Relaxed structures: amorphous Si85Ti9Al6 oxide

A learned potential made each cell by melting and quenching, and set its density. DFT then relaxed only the atoms.

A cell of the glass (Al2O53Si23Ti2), relaxed in r2SCAN:
80
Lattice="10.7037 0 0 0 10.7037 0 0 0 10.7037" pbc="T T T"
Si 3.179 1.707 0.035
O 7.948 2.352 0.018
Al 0.683 7.584 0.013
O 10.006 6.53 0.213
O 4.123 2.857 0.635
Si 6.492 6.007 0.556
O 8.54 9.095 0.573
O 9.932 3.896 0.899
Si 6.951 8.98 0.889
O 1.95 1.286 0.971
O 5.154 5.199 0.986
O 6.381 7.501 1.141
O 10.047 1.213 1.176
Si 8.997 2.609 1.231
O 7.797 5.279 1.166
Si 9.423 5.432 1.183
O 1.451 7.944 1.544
Si 4.535 3.912 1.809
Si 0.81 1.112 2.056
O 6.802 9.679 2.336
O 3.055 4.18 2.526
O 8.34 2.671 2.649
O 9.835 5.835 2.709
O 0.878 10.344 2.714
O 5.598 3.412 2.88
Si 1.35 8.749 2.909
O 0.883 2.444 2.974
Si 2.061 3.428 3.561
O 8.106 7.613 3.632
O 2.778 8.725 3.704
Si 7.016 8.853 3.722
Al 7.063 3.076 3.773
Si 9.599 7.018 3.759
O 0.119 8.071 3.809
O 5.537 8.318 4.121
O 2.92 2.409 4.478
O 1.329 4.608 4.453
Si 4.017 8.426 4.725
O 7.78 9.851 4.708
O 7.007 1.717 4.84
O 7.565 4.412 4.869
O 9.718 6.097 5.214
O 3.717 7.019 5.468
Si 7.569 0.466 5.618
Si 0.379 5.053 5.657
O 4.08 9.656 5.771
O 4.344 4.013 5.926
Si 8.621 4.824 5.942
Si 3.46 2.662 5.979
O 9.993 3.928 6.102
O 9.02 0.69 6.363
O 4.249 1.414 6.572
Ti 4.224 5.689 6.606
O 6.447 10.678 6.688
O 1.062 5.87 6.836
Si 4.842 10.635 6.793
O 2.124 2.94 6.861
O 5.822 6.045 7.294
O 8.2 5.32 7.419
Si 9.381 1.241 7.833
O 0.183 1.76 8.113
O 8.312 2.421 8.125
O 3.252 5.476 8.093
Si 1.452 2.741 8.316
Si 6.84 5.371 8.342
O 4.572 10.115 8.299
Si 1.662 5.65 8.373
O 6.467 3.902 8.936
O 1.038 4.214 8.858
O 9.084 0.117 8.972
O 6.076 1.351 9.237
O 2.549 2.096 9.304
Si 7.191 2.499 9.285
O 1.452 6.859 9.353
Si 5.253 0.015 9.629
O 6.818 6.268 9.677
O 0.334 9.292 10.263
O 6.199 9.662 10.363
O 4.068 0.376 10.643
Ti 9.684 10.276 10.568

A cell of the glass (Al2O53Si23Ti2), relaxed in r2SCAN:
80
Lattice="10.7037 0 0 0 10.7037 0 0 0 10.7037" pbc="T T T"
O 1.783 9.358 0.145
O 9.054 3.178 0.186
Si 9.823 6.731 0.174
O 10.552 0.792 0.313
Si 3.201 10.039 0.778
O 5.977 7.064 0.939
Si 3.102 4.296 1.068
Si 9.637 2.102 1.201
Si 5.897 8.665 1.168
Si 0.857 10.257 1.168
O 7.116 4.712 1.361
O 4.567 4.813 1.363
O 4.315 9.078 1.423
O 2.898 2.718 1.567
Si 5.858 5.678 1.762
O 9.656 7.019 1.755
O 2.211 0.174 1.857
O 0.2 2.661 1.977
O 8.424 1.526 2.066
O 1.891 4.743 2.1
O 10.521 9.522 2.096
O 6.771 9.159 2.438
Si 1.627 3.17 2.539
Si 10.174 8.091 2.853
O 5.634 6.146 3.293
O 0.823 7.587 3.574
Si 8.011 1.72 3.687
O 8.942 8.454 3.823
Si 7.568 9.327 3.853
O 6.576 2.43 4.032
O 1.486 2.765 4.127
O 0.347 5.104 4.14
O 3.021 6.061 4.109
O 7.92 0.172 4.16
O 9.211 2.6 4.234
Si 1.405 6.283 4.395
Si 4.59 5.888 4.531
Al 10.491 3.607 4.781
O 4.945 4.4 4.998
O 4.132 1.987 5.091
O 6.689 8.781 5.076
Si 5.455 2.871 5.163
Al 2.447 1.938 5.454
O 2.017 0.262 5.599
O 4.194 9.458 5.587
O 4.949 6.932 5.716
O 1.373 6.604 5.975
Si 5.401 8.462 5.984
O 10.183 3.742 6.454
Si 2.968 10.044 6.473
O 6.149 2.804 6.654
O 1.827 2.708 6.899
O 2.211 8.808 7.17
Si 1.398 7.447 7.32
Si 0.461 3.225 7.578
O 5.738 8.739 7.555
O 3.597 0.201 7.725
O 10.559 7.789 7.718
O 8.37 9.272 8.213
Ti 6.104 2.528 8.428
O 10.357 2.042 8.453
O 2.097 6.577 8.497
O 6.668 0.83 8.641
O 0.699 4.349 8.705
Si 9.834 8.827 8.698
Ti 6.708 9.71 8.74
O 0.049 10.161 8.792
O 4.366 2.379 8.978
Si 3.458 1.05 9.075
Si 0.369 0.918 9.303
O 1.902 1.317 9.473
O 6.946 3.788 9.51
Si 1.536 5.446 9.498
O 9.681 8.182 10.17
O 3.979 0.171 10.35
O 2.753 4.711 10.265
O 8.707 5.712 10.297
O 6.449 9.308 10.492
O 0.584 6.136 10.603
Si 7.912 4.35 10.675

A cell of the glass (Al2O53Si22Ti3), relaxed in r2SCAN:
80
Lattice="10.6786 0 0 0 10.6786 0 0 0 10.6786" pbc="T T T"
Si 6.717 3.006 0.084
O 6.813 4.635 0.102
O 8.261 6.859 0.479
O 3.999 4.527 1.04
O 0.525 3.743 1.085
O 6.988 2.565 1.593
Si 8.764 7.038 1.997
O 10.229 6.385 2.08
O 7.994 0.305 2.259
O 2.275 5.961 2.325
Si 3.692 5.191 2.496
O 8.939 8.583 2.472
Si 0.137 3.221 2.586
O 6.368 8.686 2.619
Si 7.913 1.882 2.687
O 9.285 2.735 2.706
O 4.895 6.284 2.678
O 0.99 1.903 3.017
Si 0.818 6.055 3.023
O 7.574 6.405 2.951
Si 7.747 9.556 2.986
Si 6.143 7.163 3.196
O 0.46 4.527 3.543
O 3.534 4.192 3.832
O 0.953 7.331 4.036
O 1.5 10.117 4.094
O 7.216 1.955 4.159
Si 1.339 1.051 4.358
O 7.724 9.88 4.585
O 5.86 7.38 4.783
Si 1.579 8.628 4.79
O 2.703 1.798 4.889
O 3.176 8.391 5.05
O 5.067 10.646 5.031
Si 3.102 3.355 5.217
Ti 6.754 0.614 5.291
O 0.098 1.169 5.4
Ti 4.312 9.393 6.027
O 1.824 3.928 6.067
O 0.86 8.674 6.234
O 4.392 3.359 6.265
Si 6.026 6.968 6.308
O 9.456 4.743 6.65
O 7.519 6.491 6.622
O 5.007 5.811 6.757
Si 10.19 0.957 6.893
O 6.744 1.129 6.991
O 5.607 8.346 7.1
O 9.287 10.297 7.124
Ti 0.524 4.522 7.242
O 9.281 2.218 7.289
O 1.028 6.217 7.31
O 6.836 3.996 7.393
Si 5.106 4.319 7.36
Si 8.122 5.209 7.386
O 3.416 10.122 7.375
Si 0.815 7.791 7.598
O 0.79 0.859 7.891
Al 7.666 2.266 7.908
O 10.002 7.991 8.199
O 2.069 8.208 8.541
Si 9.165 9.372 8.481
O 4.452 4.32 8.839
O 8.409 5.487 8.93
Al 6.031 8.496 8.936
O 7.636 9.181 8.893
Si 3.075 9.463 8.865
O 0.512 3.978 8.99
Si 0.701 0.386 9.45
O 6.223 6.86 9.467
O 4.5 9.111 9.496
O 7.623 2.368 9.615
O 10.089 10.101 9.624
O 2.161 10.441 9.788
Si 7.391 5.986 10.112
O 2.584 3.041 10.174
Si 0.982 3.156 10.316
Si 4.042 3.67 10.326
O 0.401 1.658 10.373
O 5.175 2.551 10.499

A cell of the glass (Al2O53Si23Ti2), relaxed in r2SCAN:
80
Lattice="10.7037 0 0 0 10.7037 0 0 0 10.7037" pbc="T T T"
Si 8.891 8.886 0.127
Al 8.251 3.397 0.234
Ti 6.975 5.961 0.259
Si 1.53 2.05 0.389
O 7.954 7.517 0.433
O 0.594 0.763 0.826
O 3.107 7.5 1.096
O 7.115 4.553 1.205
O 9.541 3.402 1.309
O 3.698 10.049 1.273
Si 4.003 6.223 1.438
O 9.572 9.607 1.43
O 1.393 2.926 1.753
Si 0.247 10.34 1.925
Si 2.979 8.871 2.015
O 1.364 9.161 2.238
O 3.097 5.166 2.256
Si 10.7 3.497 2.378
O 5.273 6.653 2.406
O 0.409 5.024 2.722
O 0.152 0.342 3.373
Si 1.862 5.365 3.355
O 3.838 8.593 3.392
O 1.699 6.916 3.732
Si 5.166 7.736 3.726
O 6.559 8.565 3.654
O 10.287 2.788 3.785
O 9.321 8.554 3.845
Ti 0.302 7.929 4.37
Si 0.194 1.471 4.522
Si 7.89 8.812 4.572
O 2.133 4.484 4.688
O 1.62 1.947 5.152
O 4.955 7.108 5.241
O 1.223 9.197 5.236
O 7.818 10.289 5.227
O 8.167 4.997 5.434
O 7.931 2.217 5.51
O 10.26 6.72 5.53
O 7.777 7.658 5.712
O 10.063 0.892 5.784
Si 2.201 3.314 5.809
Si 8.744 6.42 6.028
Si 8.473 0.79 6.087
O 3.747 3.163 6.216
Si 7.78 3.635 6.247
O 6.239 3.666 6.692
Si 4.464 7.602 6.741
Si 1.951 9.168 6.688
O 2.859 7.812 6.758
O 5.153 9.068 7.029
O 2.946 10.427 6.976
O 1.432 3.682 7.211
O 5.096 1.268 7.345
Si 4.943 2.89 7.252
O 8.77 3.682 7.561
O 8.117 0.629 7.658
O 8.684 6.309 7.656
O 0.695 9.076 7.683
Si 4.454 10.462 7.651
O 4.682 6.427 7.947
Si 9.119 4.99 8.448
O 4.699 3.794 8.642
Si 1.283 4.145 8.764
O 10.649 5.059 8.884
Si 4.147 5.284 9.006
O 10.215 0.266 9.115
Si 8.62 0.592 9.221
O 2.549 5.128 9.178
Si 0.417 9.597 9.188
O 4.481 10.298 9.219
O 1.01 2.946 9.808
O 8.135 4.885 9.788
O 10.143 8.463 9.886
O 1.817 9.77 9.905
O 8.199 1.96 9.988
O 7.993 9.999 10.038
Al 3.278 10.609 10.402
O 4.78 5.745 10.62
O 2.982 1.599 10.667

A cell of the glass (Al2O53Si23Ti2), relaxed in r2SCAN:
80
Lattice="10.7037 0 0 0 10.7037 0 0 0 10.7037" pbc="T T T"
Si 9.881 6.914 0.079
O 6.589 2.441 0.386
Si 8.194 2.168 0.492
O 2.266 4.827 0.695
O 4.951 5.25 1.004
O 2.062 8.975 1.08
Si 5.531 6.838 1.169
O 7.11 6.83 1.389
O 9.606 6.426 1.618
Si 3.496 4.69 1.699
O 8.546 2.228 2.11
O 3.936 3.235 2.186
Si 8.212 6.179 2.401
O 7.794 4.641 2.602
O 4.903 7.355 2.571
Si 2.337 9.221 2.643
O 3.724 10.057 2.761
O 3.23 5.503 3.058
Si 7.775 3.135 3.225
O 6.226 2.639 3.304
O 1.14 10.045 3.395
Si 4.669 2.862 3.594
O 2.55 7.889 3.555
Si 3.803 6.877 3.693
O 8.236 6.847 3.867
O 3.777 1.629 4.066
Si 4.073 0.07 4.165
O 5.683 10.702 4.321
O 8.352 3.145 4.743
O 4.54 3.909 4.815
Si 1.331 10.478 4.955
O 6.613 8.533 5.081
O 1.028 1.355 5.185
O 4.387 6.738 5.208
Si 7.742 7.395 5.296
O 2.944 10.234 5.256
Si 6.666 10.09 5.445
O 8.263 10.423 5.559
O 0.238 9.74 5.903
O 9.007 7.997 6.095
O 6.885 6.363 6.191
O 0.285 3.709 6.425
Si 4.254 3.752 6.404
Si 9.398 9.553 6.409
Si 0.432 2.049 6.501
Ti 8.463 2.945 6.599
Si 5.297 6.414 6.568
O 2.771 4.25 6.781
O 5.913 10.523 6.803
O 9.66 1.568 6.88
O 4.517 2.226 6.88
O 5.14 4.894 7.104
O 7.021 2.134 7.25
Si 5.681 1.257 7.518
Si 1.475 3.797 7.588
O 1.481 2.147 7.773
O 8.645 4.245 7.839
O 4.867 7.426 7.793
O 9.285 9.792 8.009
O 1.196 4.609 8.935
O 5.316 0.875 9.008
Si 4.089 7.584 9.225
O 3.149 8.902 9.337
Si 8.335 4.606 9.397
O 3.142 6.283 9.39
O 6.767 4.839 9.648
O 9.097 5.988 9.735
Ti 9.696 10.062 9.764
O 0.794 10.16 9.799
Si 1.835 5.611 10.04
Al 4.178 1.554 10.06
O 4.172 3.242 10.067
O 8.898 3.407 10.372
Si 2.276 9.816 10.384
Al 5.7 3.858 10.543
O 0.757 6.73 10.453
O 5.101 7.607 10.525
O 8.778 0.763 10.573
O 9.452 8.471 10.603
O 3.036 0.487 10.691

A cell of the glass (Al2O53Si23Ti2), relaxed in r2SCAN:
80
Lattice="10.7037 0 0 0 10.7037 0 0 0 10.7037" pbc="T T T"
O 9.075 3.068 0.002
Si 2.385 3.347 0.17
Si 9.986 10.625 0.229
Si 7.051 6.491 0.254
O 3.357 2.022 0.39
Si 4.932 2.365 0.543
O 0.033 9.382 0.929
O 3.899 6.777 1.083
O 2.688 9.706 1.197
O 9.561 0.95 1.396
O 5.606 1.055 1.451
Si 9.132 2.491 1.527
O 1.758 3.753 1.555
O 5.303 3.334 1.838
O 6.628 6.746 1.771
Ti 4.212 10.315 1.929
Si 1.285 9.288 1.957
O 7.711 2.501 2.291
Al 5.036 7.17 2.357
O 10.109 3.3 2.5
O 1.37 7.817 2.55
O 5.023 8.936 2.564
Si 6.204 2.214 2.68
Si 0.938 3.604 2.932
O 1.106 10.434 3.127
O 3.562 0.647 3.241
O 1.549 2.328 3.738
O 1.06 4.993 3.687
Al 0.761 6.687 3.674
Si 2.07 0.803 3.87
O 4.373 6.497 3.854
O 9.821 6.968 4.125
O 6.072 1.928 4.264
O 2.004 7.123 5.104
Si 3.749 7.196 5.112
O 7.556 8.002 5.337
O 2.275 0.396 5.434
Si 9.067 7.414 5.452
O 4.455 8.471 5.686
Si 6.481 1.362 5.819
O 10.592 1.163 5.873
O 6.09 10.524 5.902
O 8.072 1.541 6.049
O 10.02 8.557 6.123
O 9.564 3.646 6.197
Ti 6.302 8.726 6.446
O 9.094 6.188 6.549
Si 1.215 0.588 6.613
Si 9.473 2.083 6.583
O 3.489 6.144 6.56
Si 1.813 6.427 6.628
O 0.884 5.145 6.711
O 5.852 2.243 7.063
Si 9.976 4.946 7.051
O 5.851 7.041 7.354
Si 0.076 8.613 7.535
O 0.882 9.993 7.504
O 1.275 7.5 7.664
O 1.685 1.624 7.774
Si 4.704 6.077 7.825
O 5.029 4.498 7.911
O 7.325 9.225 7.942
O 9.848 2.023 8.188
Si 5.975 3.251 8.335
O 7.48 3.758 8.641
O 9.816 4.763 8.656
O 9.738 8.36 8.732
Si 0.59 1.86 8.959
O 3.735 6.569 9.033
Si 8.254 8.885 9.217
Si 8.646 4.252 9.673
O 5.546 2.553 9.775
O 1.23 3.103 9.781
O 0.388 0.647 9.991
O 8.652 10.19 10.12
O 5.772 5.75 10.235
O 7.481 7.849 10.18
O 3.462 4.467 10.459
Si 4.164 5.937 10.484
O 8.255 5.444 10.681
